Relaxed structures from a DFT study of these cases:
- MoO2Cl2 adsorbed on a full inhibitor layer of ethanol (bound by EtOH → C2H5O* + ½ H2; 5.4 per nm²) on bare Co(0001)
- the reaction MoO2Cl2 → MoO2Cl* + Cl* at a full inhibitor layer of ethanol (bound by EtOH → C2H5O* + ½ H2; 5.4 per nm²) on bare Co(0001)
- the reaction [C2H5O]* + MoO2Cl2 → Cl* + [C2H5O]MoO2Cl at a full inhibitor layer of ethanol (bound by EtOH → C2H5O* + ½ H2; 5.4 per nm²) on bare Co(0001)
- MoO2Cl2 adsorbed on a full inhibitor layer of ethanol (bound by EtOH → C2H5O* + ½ H2; 5.4 per nm²), less one molecule per cell, on bare Co(0001)
- the reaction [C2H5O]* + MoO2Cl2 → Cl* + [C2H5O]MoO2Cl* at a full inhibitor layer of ethanol (bound by EtOH → C2H5O* + ½ H2; 5.4 per nm²), less one molecule per cell, on bare Co(0001)
- the reaction MoO2Cl2 → MoO2Cl* + Cl* at a full inhibitor layer of ethanol (bound by EtOH → C2H5O* + ½ H2; 5.4 per nm²), less one molecule per cell, on bare Co(0001)
- the reaction MoO2Cl2 → MoOCl2* + O* at a full inhibitor layer of ethanol (bound by EtOH → C2H5O* + ½ H2; 5.4 per nm²), less one molecule per cell, on bare Co(0001)

They can include metastable forms and reference structures, such as a clean host or a free molecule. Learned potentials proposed many of the starting structures, and made any amorphous part.

A slab (C14Cl2Co112H35MoO9, net moment 202.3 μB), relaxed in r2SCAN+rVV10 with the first 56 atoms held:
173
Lattice="13.0347 0 0 -6.5174 11.2884 0 0 0 25" pbc="T T F"
Co 3.724 0.537 6
Co 10.242 0.537 6
Co -0.466 1.344 6
Co 6.052 1.344 6
Co 1.862 2.15 6
Co 8.38 2.15 6
Co 4.19 2.957 6
Co 10.707 2.957 6
Co 0 3.763 6
Co 6.517 3.763 6
Co 2.328 4.569 6
Co 8.845 4.569 6
Co -1.862 5.375 6
Co 4.655 5.375 6
Co 0.465 6.182 6
Co 6.983 6.182 6
Co -3.724 6.988 6
Co 2.793 6.988 6
Co -1.397 7.794 6
Co 5.121 7.794 6
Co 0.931 8.601 6
Co 7.448 8.601 6
Co -3.259 9.407 6
Co 3.259 9.407 6
Co -0.931 10.213 6
Co 5.586 10.213 6
Co -5.121 11.02 6
Co 1.397 11.02 6
Co 5.121 0.269 8.001
Co 11.638 0.269 8.001
Co 0.931 1.075 8.001
Co 7.448 1.075 8.001
Co 3.259 1.881 8.001
Co 9.776 1.881 8.001
Co -0.931 2.688 8.001
Co 5.586 2.688 8.001
Co 1.397 3.494 8.001
Co 7.914 3.494 8.001
Co 3.724 4.3 8.001
Co 10.242 4.3 8.001
Co -0.465 5.107 8.001
Co 6.052 5.107 8.001
Co 1.862 5.913 8.001
Co 8.38 5.913 8.001
Co -2.328 6.719 8.001
Co 4.19 6.719 8.001
Co 0 7.526 8.001
Co 6.517 7.526 8.001
Co -4.19 8.332 8.001
Co 2.328 8.332 8.001
Co -1.862 9.138 8.001
Co 4.655 9.138 8.001
Co 0.466 9.945 8.001
Co 6.983 9.945 8.001
Co -3.724 10.751 8.001
Co 2.793 10.751 8.001
Co 3.688 0.571 10.033
Co 10.25 0.558 10.039
Co -0.445 1.345 10.038
Co 6.068 1.366 9.993
Co 0.023 3.787 10.042
Co 6.562 3.799 10.048
Co 4.67 5.385 10.049
Co 0.445 6.208 10.029
Co 6.991 6.195 10.047
Co -3.711 6.987 10.034
Co 2.818 6.991 10.036
Co 7.454 8.613 10.038
Co -3.234 9.45 10.042
Co 1.873 2.16 10.128
Co 8.389 2.164 10.083
Co 4.19 2.96 10.084
Co 10.716 2.962 10.056
Co 2.343 4.567 10.067
Co 8.854 4.568 10.08
Co -1.853 5.374 10.061
Co -1.397 7.797 10.08
Co 5.133 7.791 10.103
Co 0.946 8.619 10.073
Co 3.29 9.429 10.058
Co -0.902 10.208 10.064
Co 5.595 10.219 10.062
Co -5.106 11.023 10.084
Co 1.409 11.01 10.051
Co 5.058 0.286 11.865
Co -0.885 2.7 11.919
Co 5.633 2.743 11.912
Co 1.811 5.932 11.899
Co -4.142 8.356 11.899
Co 11.639 0.265 11.986
Co 7.434 1.045 11.953
Co 0.882 1.107 12.025
Co 10.221 4.261 12.023
Co -0.428 5.118 12.04
Co 5.989 5.104 12.048
Co 8.39 5.916 11.975
Co -2.379 6.744 12.015
Co 0.06 7.564 12.034
Co 6.558 7.594 12.017
Co 2.372 8.332 11.971
Co -1.863 9.108 12.036
Co 6.951 9.92 12.039
Co 2.772 10.72 11.992
Co 9.792 1.929 12.053
Co 1.378 3.513 12.099
Co 7.919 3.468 12.078
Co 3.731 4.329 12.069
Co 4.138 6.716 12.064
Co 4.688 9.113 12.056
Co -3.685 10.73 12.146
Co 3.312 1.958 12.164
Co 0.456 9.984 12.213
O 10.236 0.508 13.387
O -1.88 5.393 13.374
O 7.038 6.23 13.358
O -5.192 11.054 13.412
O 2.729 3.355 13.497
O 3.669 8.132 13.465
O -0.548 8.792 13.476
O 4.17 0.619 13.589
O 7.174 0.147 13.73
Mo 5.858 1.35 14.006
Cl 7.335 3.255 14.439
H 1.716 6.782 14.641
C 10.67 0.413 14.75
C 7.375 6.406 14.739
C -1.898 5.387 14.803
H 7.908 7.357 14.821
C 3.197 8.317 14.802
H 2.492 9.155 14.797
C -5.231 11.251 14.829
H 11.432 1.185 14.9
H -1.318 3.335 14.92
C 2.795 3.385 14.928
C -0.582 8.817 14.911
H 4.641 10.727 14.87
H 0.505 0.699 15.038
H 9.971 3.596 15.023
H 8.057 5.604 15.028
H -2.645 8.239 15.016
H 2.25 0.384 15.132
H 1.066 4.648 15.127
H -2.709 6.043 15.134
H -2.372 9.99 15.097
H 3.553 4.122 15.21
H -0.951 5.813 15.151
H 5.438 7.147 15.237
H 6.61 9.497 15.175
H 0.068 9.629 15.25
H 3.147 2.41 15.27
H 0.737 2.92 15.285
C -2.092 3.987 15.327
H 3.253 6.235 15.326
C 2.539 7.059 15.308
H -0.166 7.871 15.269
H 4.046 8.599 15.437
C -1.99 9.018 15.414
H -4.685 9.262 15.41
C 1.452 3.708 15.526
H 5.654 5.412 15.543
H 9.065 1.557 15.627
C 6.136 6.391 15.594
C -5.509 9.959 15.554
H 2.266 11.11 15.629
C 9.548 0.588 15.743
Cl 5.378 1.43 16.334
H 2.143 7.206 16.316
H -2.03 3.97 16.419
H -2.009 8.978 16.506
H 1.53 3.788 16.613
H 6.387 6.604 16.636
H -5.62 10.144 16.625
H 9.957 0.525 16.756

A slab (C14Cl2Co112H35MoO9, net moment 202.3 μB), relaxed in r2SCAN+rVV10 with the first 56 atoms held:
173
Lattice="13.0347 0 0 -6.5174 11.2884 0 0 0 25" pbc="T T F"
Co 3.724 0.537 6
Co 10.242 0.537 6
Co -0.466 1.344 6
Co 6.052 1.344 6
Co 1.862 2.15 6
Co 8.38 2.15 6
Co 4.19 2.957 6
Co 10.707 2.957 6
Co 0 3.763 6
Co 6.517 3.763 6
Co 2.328 4.569 6
Co 8.845 4.569 6
Co -1.862 5.375 6
Co 4.655 5.375 6
Co 0.465 6.182 6
Co 6.983 6.182 6
Co -3.724 6.988 6
Co 2.793 6.988 6
Co -1.397 7.794 6
Co 5.121 7.794 6
Co 0.931 8.601 6
Co 7.448 8.601 6
Co -3.259 9.407 6
Co 3.259 9.407 6
Co -0.931 10.213 6
Co 5.586 10.213 6
Co -5.121 11.02 6
Co 1.397 11.02 6
Co 5.121 0.269 8.001
Co 11.638 0.269 8.001
Co 0.931 1.075 8.001
Co 7.448 1.075 8.001
Co 3.259 1.881 8.001
Co 9.776 1.881 8.001
Co -0.931 2.688 8.001
Co 5.586 2.688 8.001
Co 1.397 3.494 8.001
Co 7.914 3.494 8.001
Co 3.724 4.3 8.001
Co 10.242 4.3 8.001
Co -0.465 5.107 8.001
Co 6.052 5.107 8.001
Co 1.862 5.913 8.001
Co 8.38 5.913 8.001
Co -2.328 6.719 8.001
Co 4.19 6.719 8.001
Co 0 7.526 8.001
Co 6.517 7.526 8.001
Co -4.19 8.332 8.001
Co 2.328 8.332 8.001
Co -1.862 9.138 8.001
Co 4.655 9.138 8.001
Co 0.466 9.945 8.001
Co 6.983 9.945 8.001
Co -3.724 10.751 8.001
Co 2.793 10.751 8.001
Co 3.689 0.569 10.035
Co 10.25 0.558 10.04
Co -0.446 1.346 10.035
Co 6.068 1.361 9.992
Co 0.023 3.785 10.04
Co 6.564 3.793 10.039
Co 4.664 5.382 10.033
Co 0.444 6.207 10.025
Co -3.716 6.981 10.05
Co 2.812 6.994 10.037
Co 7.459 8.616 10.035
Co -3.232 9.448 10.046
Co 1.409 11.008 10.05
Co 1.873 2.16 10.128
Co 8.39 2.164 10.08
Co 4.19 2.96 10.081
Co 10.713 2.965 10.06
Co 2.339 4.568 10.065
Co 8.851 4.574 10.102
Co -1.857 5.374 10.06
Co 6.999 6.192 10.05
Co -1.401 7.794 10.086
Co 5.135 7.791 10.091
Co 0.948 8.618 10.077
Co 3.287 9.427 10.061
Co -0.903 10.202 10.065
Co 5.597 10.218 10.056
Co -5.104 11.024 10.086
Co 5.062 0.282 11.866
Co -0.883 2.699 11.919
Co 5.635 2.741 11.909
Co 1.81 5.93 11.899
Co -4.144 8.353 11.909
Co 11.644 0.264 11.98
Co 7.435 1.045 11.951
Co 0.884 1.11 12.025
Co 10.225 4.26 12.036
Co -0.426 5.119 12.025
Co 5.97 5.101 12.01
Co 8.377 5.917 12.031
Co -2.379 6.745 12.026
Co 4.134 6.708 12.042
Co 0.064 7.564 12.036
Co 6.553 7.593 11.998
Co 2.379 8.332 11.993
Co -1.863 9.105 12.05
Co 4.692 9.117 12.041
Co 6.956 9.919 12.034
Co 2.776 10.722 11.995
Co 9.794 1.928 12.053
Co 1.378 3.512 12.103
Co 7.921 3.469 12.079
Co 3.722 4.325 12.064
Co -3.682 10.731 12.147
Co 3.317 1.956 12.16
Co 0.461 9.983 12.206
O 10.246 0.507 13.383
O -1.854 5.392 13.376
O 6.907 6.211 13.357
O -5.19 11.06 13.407
O 2.736 3.338 13.499
O 3.725 8.107 13.452
O -0.53 8.791 13.476
O 4.185 0.612 13.597
O 7.184 0.151 13.726
Mo 5.869 1.354 14.005
Cl 7.351 3.265 14.425
C 10.677 0.388 14.745
H 1.866 6.727 14.716
H -1.336 3.256 14.826
C -1.726 5.355 14.799
C 6.648 6.398 14.756
C 3.394 8.218 14.835
C -5.194 11.214 14.83
H 11.452 1.145 14.907
C 2.828 3.304 14.928
H 6.104 7.34 14.865
C -0.505 8.802 14.912
H 4.631 10.694 14.852
H 2.717 9.071 14.954
H 2.306 0.304 15.127
H 0.569 0.678 15.081
H 10.003 3.672 15.102
H 6.001 5.582 15.091
H -0.711 5.677 15.05
H 8.628 7.128 15.071
H -2.571 8.271 15.093
H 3.131 2.298 15.223
H 3.631 3.985 15.228
H 1.184 4.653 15.229
H -2.426 6.079 15.224
H 3.444 6.109 15.221
H -0.1 7.841 15.244
H -4.733 9.168 15.245
H 6.57 9.521 15.184
H 0.181 9.594 15.23
H -2.261 10.014 15.17
H 0.75 2.943 15.297
C -2.003 3.967 15.319
C 2.751 6.945 15.323
H 4.311 8.433 15.398
H 8.4 5.436 15.544
C 7.938 6.422 15.535
C -1.887 9.034 15.469
C -5.493 9.902 15.507
H 9.085 1.545 15.629
C 1.515 3.671 15.567
H 2.26 11.102 15.603
C 9.554 0.567 15.736
Cl 5.413 1.429 16.338
H -1.838 3.917 16.398
H 2.45 7.034 16.37
H 7.758 6.735 16.567
H -1.868 8.989 16.561
H -5.499 10.025 16.593
H 9.955 0.483 16.749
H 1.617 3.686 16.655

A slab (C14Cl2Co112H35MoO9, net moment 202.7 μB), relaxed in r2SCAN+rVV10 with the first 56 atoms held:
173
Lattice="13.0347 0 0 -6.5174 11.2884 0 0 0 25" pbc="T T F"
Co 3.724 0.537 6
Co 10.242 0.537 6
Co -0.466 1.344 6
Co 6.052 1.344 6
Co 1.862 2.15 6
Co 8.38 2.15 6
Co 4.19 2.957 6
Co 10.707 2.957 6
Co 0 3.763 6
Co 6.517 3.763 6
Co 2.328 4.569 6
Co 8.845 4.569 6
Co -1.862 5.375 6
Co 4.655 5.375 6
Co 0.465 6.182 6
Co 6.983 6.182 6
Co -3.724 6.988 6
Co 2.793 6.988 6
Co -1.397 7.794 6
Co 5.121 7.794 6
Co 0.931 8.601 6
Co 7.448 8.601 6
Co -3.259 9.407 6
Co 3.259 9.407 6
Co -0.931 10.213 6
Co 5.586 10.213 6
Co -5.121 11.02 6
Co 1.397 11.02 6
Co 5.121 0.269 8.001
Co 11.638 0.269 8.001
Co 0.931 1.075 8.001
Co 7.448 1.075 8.001
Co 3.259 1.881 8.001
Co 9.776 1.881 8.001
Co -0.931 2.688 8.001
Co 5.586 2.688 8.001
Co 1.397 3.494 8.001
Co 7.914 3.494 8.001
Co 3.724 4.3 8.001
Co 10.242 4.3 8.001
Co -0.465 5.107 8.001
Co 6.052 5.107 8.001
Co 1.862 5.913 8.001
Co 8.38 5.913 8.001
Co -2.328 6.719 8.001
Co 4.19 6.719 8.001
Co 0 7.526 8.001
Co 6.517 7.526 8.001
Co -4.19 8.332 8.001
Co 2.328 8.332 8.001
Co -1.862 9.138 8.001
Co 4.655 9.138 8.001
Co 0.466 9.945 8.001
Co 6.983 9.945 8.001
Co -3.724 10.751 8.001
Co 2.793 10.751 8.001
Co 3.731 0.557 10.037
Co -0.458 1.328 10.02
Co 8.377 2.15 10.032
Co 0.023 3.782 10.046
Co 6.533 3.792 10.031
Co 4.659 5.389 10.044
Co 0.444 6.201 10.029
Co 6.985 6.198 10.036
Co -3.709 6.985 10.032
Co 2.807 6.995 10.027
Co 7.468 8.605 10.045
Co -3.228 9.428 10.036
Co -5.115 11.03 10.037
Co 1.411 11.004 10.006
Co 10.232 0.553 10.057
Co 6.043 1.357 10.073
Co 1.852 2.154 10.097
Co 4.204 2.97 10.067
Co 10.713 2.975 10.065
Co 2.33 4.559 10.061
Co 8.87 4.581 10.083
Co -1.854 5.369 10.07
Co -1.396 7.804 10.097
Co 5.131 7.811 10.116
Co 0.946 8.605 10.068
Co 3.286 9.433 10.124
Co -0.92 10.237 10.111
Co 5.598 10.204 10.095
Co -0.879 2.664 11.913
Co 7.933 3.472 11.933
Co 1.806 5.923 11.895
Co -4.125 8.336 11.914
Co 11.592 0.279 11.975
Co 7.448 1.006 11.965
Co 0.887 1.09 12.035
Co 3.265 1.927 11.984
Co 9.771 1.913 11.977
Co 5.63 2.779 11.984
Co 3.69 4.35 12.034
Co -0.42 5.099 12.047
Co 6.009 5.115 12.013
Co 8.396 5.939 11.977
Co -2.36 6.725 12.021
Co 4.151 6.707 12.027
Co 0.034 7.554 12.045
Co 6.534 7.597 12.039
Co 2.367 8.31 11.986
Co 6.991 9.882 12.015
Co -3.69 10.745 11.98
Co 5.051 0.303 12.052
Co 1.376 3.496 12.142
Co 10.223 4.253 12.145
Co -1.855 9.117 12.077
Co 0.507 9.939 12.071
Co 2.761 10.796 12.102
Co 4.688 9.159 12.29
O 2.87 3.188 13.44
O -1.805 5.424 13.422
O 7.022 6.165 13.365
O -5.089 10.989 13.377
O 3.6 7.935 13.487
O -0.449 8.864 13.464
O 4.265 10.698 13.532
O 4.926 0.358 14.023
O 5.778 3.03 13.959
Cl 9.071 3.014 13.964
Mo 6.37 1.375 14.081
H 1.694 6.441 14.585
H -4.163 8.785 14.556
H 12.148 0.454 14.652
C -1.712 5.583 14.841
C 7.324 5.976 14.753
C 3.17 7.98 14.845
C -4.777 10.824 14.766
C 4.879 10.961 14.805
C 2.999 3.013 14.859
H -0.974 3.569 14.942
H 7.787 4.993 14.865
H 2.467 8.812 14.944
C -0.236 8.893 14.884
H -3.767 11.214 14.928
H 3.425 2.022 15.037
H -0.876 6.263 15.024
H 8.057 6.738 15.036
H 7.17 8.977 14.987
H 0.95 2.444 15.139
H 3.263 5.859 15.146
H 0.41 9.747 15.111
H 5.405 10.048 15.105
H 3.722 3.746 15.222
H -2.631 6.076 15.178
C 2.541 6.669 15.244
H 0.307 7.984 15.153
C -4.862 9.372 15.161
H 1.261 4.169 15.341
H 5.384 5.282 15.304
H 1.041 0.141 15.35
H 5.6 7.04 15.449
H -2.199 8.183 15.385
C 1.663 3.173 15.53
H 4.033 8.207 15.479
H -2.012 9.944 15.462
H 9.924 1.03 15.573
C -1.501 4.275 15.586
C 6.079 6.071 15.591
C -1.524 8.992 15.658
C 10.415 0.102 15.857
H 10.597 3.818 15.893
H 3.128 10.639 16.026
Cl 7.247 0.91 16.185
H -4.6 9.243 16.215
H 2.184 6.703 16.277
H -0.889 4.446 16.474
H 1.756 3.03 16.609
H 6.327 5.953 16.649
H -1.311 8.919 16.728
H 10.946 0.267 16.799

A slab (C14Co112H35O7, net moment 202.3 μB), relaxed in r2SCAN+rVV10 with the first 56 atoms held:
168
Lattice="13.0347 0 0 -6.5174 11.2884 0 0 0 25" pbc="T T F"
Co 3.724 0.537 6
Co 10.242 0.537 6
Co -0.466 1.344 6
Co 6.052 1.344 6
Co 1.862 2.15 6
Co 8.38 2.15 6
Co 4.19 2.957 6
Co 10.707 2.957 6
Co 0 3.763 6
Co 6.517 3.763 6
Co 2.328 4.569 6
Co 8.845 4.569 6
Co -1.862 5.375 6
Co 4.655 5.375 6
Co 0.465 6.182 6
Co 6.983 6.182 6
Co -3.724 6.988 6
Co 2.793 6.988 6
Co -1.397 7.794 6
Co 5.121 7.794 6
Co 0.931 8.601 6
Co 7.448 8.601 6
Co -3.259 9.407 6
Co 3.259 9.407 6
Co -0.931 10.213 6
Co 5.586 10.213 6
Co -5.121 11.02 6
Co 1.397 11.02 6
Co 5.121 0.269 8.001
Co 11.638 0.269 8.001
Co 0.931 1.075 8.001
Co 7.448 1.075 8.001
Co 3.259 1.881 8.001
Co 9.776 1.881 8.001
Co -0.931 2.688 8.001
Co 5.586 2.688 8.001
Co 1.397 3.494 8.001
Co 7.914 3.494 8.001
Co 3.724 4.3 8.001
Co 10.242 4.3 8.001
Co -0.465 5.107 8.001
Co 6.052 5.107 8.001
Co 1.862 5.913 8.001
Co 8.38 5.913 8.001
Co -2.328 6.719 8.001
Co 4.19 6.719 8.001
Co 0 7.526 8.001
Co 6.517 7.526 8.001
Co -4.19 8.332 8.001
Co 2.328 8.332 8.001
Co -1.862 9.138 8.001
Co 4.655 9.138 8.001
Co 0.466 9.945 8.001
Co 6.983 9.945 8.001
Co -3.724 10.751 8.001
Co 2.793 10.751 8.001
Co 3.726 0.544 10.04
Co 6.063 1.359 10.02
Co 8.4 2.155 10.047
Co 4.197 2.978 10.043
Co 6.53 3.788 10.044
Co -3.707 6.99 10.04
Co -3.229 9.431 10.041
Co 1.415 11.026 10.049
Co 10.262 0.552 10.066
Co -0.447 1.342 10.057
Co 1.867 2.162 10.051
Co 10.716 2.968 10.062
Co 0.017 3.786 10.059
Co 2.346 4.583 10.066
Co 8.865 4.583 10.06
Co -1.843 5.377 10.063
Co 4.669 5.399 10.071
Co 0.475 6.198 10.086
Co 6.989 6.191 10.063
Co 2.805 6.982 10.087
Co -1.378 7.802 10.091
Co 5.138 7.8 10.102
Co 0.952 8.616 10.077
Co 7.458 8.612 10.053
Co 3.28 9.43 10.082
Co -0.913 10.222 10.082
Co 5.596 10.227 10.067
Co -5.103 11.027 10.07
Co 5.122 0.323 11.947
Co 7.41 1.093 11.945
Co 3.301 1.887 11.927
Co -0.898 2.693 11.929
Co 7.917 3.475 11.941
Co -4.13 8.35 11.918
Co 11.65 0.272 12.021
Co 0.932 1.131 12.029
Co 9.762 1.94 12.039
Co 5.6 2.705 11.95
Co 1.38 3.458 12.013
Co 3.781 4.295 12.029
Co 10.2 4.262 12.048
Co -0.456 5.123 12.038
Co 6.032 5.068 12.048
Co 8.395 5.912 11.991
Co 4.191 6.734 12.043
Co -2.359 6.76 12.007
Co 6.574 7.584 12.047
Co 2.383 8.333 12.011
Co 6.963 9.921 12.028
Co -3.662 10.751 12.042
Co 2.723 10.762 12.032
Co 1.823 5.921 12.059
Co 0.056 7.573 12.06
Co -1.855 9.142 12.071
Co 4.695 9.132 12.051
Co 0.475 9.98 12.059
O 10.242 0.549 13.389
O 2.389 4.443 13.419
O -1.896 5.411 13.391
O 7.024 6.157 13.389
O -5.116 11.039 13.377
O 3.718 8.125 13.47
O -0.477 8.948 13.475
H 2.985 2.876 14.6
H 5.896 0.061 14.707
C 2.548 3.877 14.719
C 10.329 0.718 14.799
C -2.026 5.653 14.789
C 7.248 5.94 14.779
H 1.627 7.237 14.828
C 3.422 8.415 14.831
H -2.204 10.571 14.792
C -5.183 11.089 14.796
H 8.489 1.823 14.946
H 0.541 3.162 14.876
H 7.944 5.099 14.879
H -2.83 6.387 14.932
C -0.546 9.198 14.877
H 2.93 9.394 14.865
H 10.991 1.569 14.991
H 7.052 9.113 15.031
H 0.398 0.301 15.072
H 9.813 3.903 15.129
H 5.518 4.717 15.078
H -1.091 6.106 15.139
H -4.216 9.184 15.055
H 8.311 0.09 15.22
H 2.167 0.419 15.154
H 7.729 6.834 15.19
C -1.182 10.537 15.179
H 4.285 11.112 15.222
H 3.27 4.482 15.276
H 5.24 6.447 15.332
H -1.123 8.387 15.336
H 0.473 9.16 15.277
C 8.963 0.949 15.402
H -1.499 3.676 15.449
C 1.226 3.799 15.442
C 2.529 7.358 15.436
H 4.369 8.495 15.381
C -5.126 9.696 15.381
C -2.327 4.378 15.539
H 0.779 4.791 15.535
C 5.95 5.635 15.485
H 3.039 6.397 15.471
H -1.205 10.708 16.259
H 1.36 3.377 16.442
H 9.043 1.111 16.48
H 2.239 7.637 16.452
H -5.14 9.734 16.473
H -2.493 4.589 16.599
H 6.115 5.505 16.558

A slab (C14Cl2Co112H35MoO9, net moment 202.7 μB), relaxed in r2SCAN+rVV10 with the first 56 atoms held:
173
Lattice="13.0347 0 0 -6.5174 11.2884 0 0 0 25" pbc="T T F"
Co 3.724 0.537 6
Co 10.242 0.537 6
Co -0.466 1.344 6
Co 6.052 1.344 6
Co 1.862 2.15 6
Co 8.38 2.15 6
Co 4.19 2.957 6
Co 10.707 2.957 6
Co 0 3.763 6
Co 6.517 3.763 6
Co 2.328 4.569 6
Co 8.845 4.569 6
Co -1.862 5.375 6
Co 4.655 5.375 6
Co 0.465 6.182 6
Co 6.983 6.182 6
Co -3.724 6.988 6
Co 2.793 6.988 6
Co -1.397 7.794 6
Co 5.121 7.794 6
Co 0.931 8.601 6
Co 7.448 8.601 6
Co -3.259 9.407 6
Co 3.259 9.407 6
Co -0.931 10.213 6
Co 5.586 10.213 6
Co -5.121 11.02 6
Co 1.397 11.02 6
Co 5.121 0.269 8.001
Co 11.638 0.269 8.001
Co 0.931 1.075 8.001
Co 7.448 1.075 8.001
Co 3.259 1.881 8.001
Co 9.776 1.881 8.001
Co -0.931 2.688 8.001
Co 5.586 2.688 8.001
Co 1.397 3.494 8.001
Co 7.914 3.494 8.001
Co 3.724 4.3 8.001
Co 10.242 4.3 8.001
Co -0.465 5.107 8.001
Co 6.052 5.107 8.001
Co 1.862 5.913 8.001
Co 8.38 5.913 8.001
Co -2.328 6.719 8.001
Co 4.19 6.719 8.001
Co 0 7.526 8.001
Co 6.517 7.526 8.001
Co -4.19 8.332 8.001
Co 2.328 8.332 8.001
Co -1.862 9.138 8.001
Co 4.655 9.138 8.001
Co 0.466 9.945 8.001
Co 6.983 9.945 8.001
Co -3.724 10.751 8.001
Co 2.793 10.751 8.001
Co 10.25 0.558 10.037
Co -0.454 1.339 10.032
Co 6.034 1.365 10.019
Co 8.395 2.182 10.05
Co 10.723 2.966 10.043
Co 0.026 3.783 10.043
Co 4.674 5.376 10.041
Co 0.447 6.207 10.025
Co -3.714 6.981 10.047
Co 2.815 6.985 10.033
Co 7.46 8.618 10.029
Co -3.229 9.44 10.033
Co 1.418 10.991 10.008
Co 3.716 0.548 10.078
Co 1.866 2.158 10.108
Co 4.185 2.956 10.051
Co 6.567 3.787 10.078
Co 2.337 4.561 10.069
Co 8.854 4.575 10.104
Co -1.856 5.376 10.058
Co 6.995 6.187 10.054
Co -1.396 7.8 10.081
Co 5.136 7.789 10.089
Co 0.941 8.615 10.073
Co 3.293 9.414 10.051
Co -0.915 10.232 10.119
Co 5.592 10.216 10.053
Co -5.098 11.024 10.072
Co 7.473 1.038 11.854
Co -0.888 2.696 11.914
Co 1.807 5.933 11.9
Co -4.142 8.361 11.902
Co 11.636 0.252 11.986
Co 0.866 1.114 11.999
Co 9.808 1.914 12.027
Co 5.61 2.798 11.961
Co 3.719 4.33 12.048
Co 10.241 4.251 12.021
Co -0.425 5.121 12.023
Co 8.387 5.94 12.015
Co -2.37 6.746 12.019
Co 4.14 6.7 12.039
Co 0.053 7.566 12.039
Co 6.559 7.59 11.994
Co 2.374 8.34 11.982
Co -1.866 9.1 12.034
Co 6.944 9.907 12.017
Co 2.783 10.712 11.971
Co 5.168 0.349 12.079
Co 3.282 1.966 12.093
Co 1.368 3.513 12.125
Co 5.986 5.119 12.074
Co 4.685 9.102 12.052
Co -3.681 10.738 12.147
Co 7.936 3.454 12.162
Co 0.485 9.972 12.205
O 3.798 0.585 13.319
O 10.22 0.495 13.384
O -1.862 5.385 13.371
O 6.982 6.26 13.381
O 3.695 8.071 13.447
O -5.298 11.054 13.389
O 2.752 3.384 13.486
O -0.539 8.808 13.48
O 6.763 0.261 13.582
Mo 6.605 2.04 13.98
Cl 8.294 3.628 14.487
H 1.569 6.968 14.617
C 10.617 0.313 14.747
H -0.621 3.553 14.728
C 1.252 0.038 14.79
C -1.752 5.362 14.795
C 7.009 6.609 14.774
H 6.86 7.688 14.837
C 3.357 8.134 14.832
H 4.595 10.626 14.813
C 3.059 3.285 14.883
C -0.579 8.948 14.909
H 2.232 0.472 15.01
H 0.483 0.789 15.001
H 11.362 1.082 14.982
H 2.994 6.023 15.04
H 4.99 5.987 15.021
H 2.835 9.079 15.009
H -2.388 10.097 14.962
H 3.465 2.287 15.054
H 10.712 3.315 15.146
H 3.86 3.999 15.093
H -0.946 6.049 15.073
H -2.632 8.339 15.074
H -2.69 5.745 15.214
H 8.008 6.381 15.159
C 2.482 6.968 15.221
H 0.054 9.798 15.18
C -1.462 3.965 15.289
H -0.149 8.043 15.348
H 4.288 8.141 15.412
C -1.993 9.17 15.385
H -4.759 9.322 15.365
H 6.538 9.674 15.401
H 2.119 11.029 15.38
H 1.383 4.489 15.512
C 5.939 5.881 15.546
H 1.122 2.747 15.643
C -5.504 10.082 15.605
C 9.45 0.392 15.703
H 6.159 4.82 15.652
H 9.059 1.405 15.777
C 1.86 3.539 15.756
Cl 5.849 2.038 16.211
H 2.211 7.023 16.279
H -1.202 3.979 16.351
H 5.836 6.31 16.546
H -2.015 9.244 16.476
H 9.771 0.078 16.7
H -5.433 10.312 16.671
H 2.176 3.565 16.802
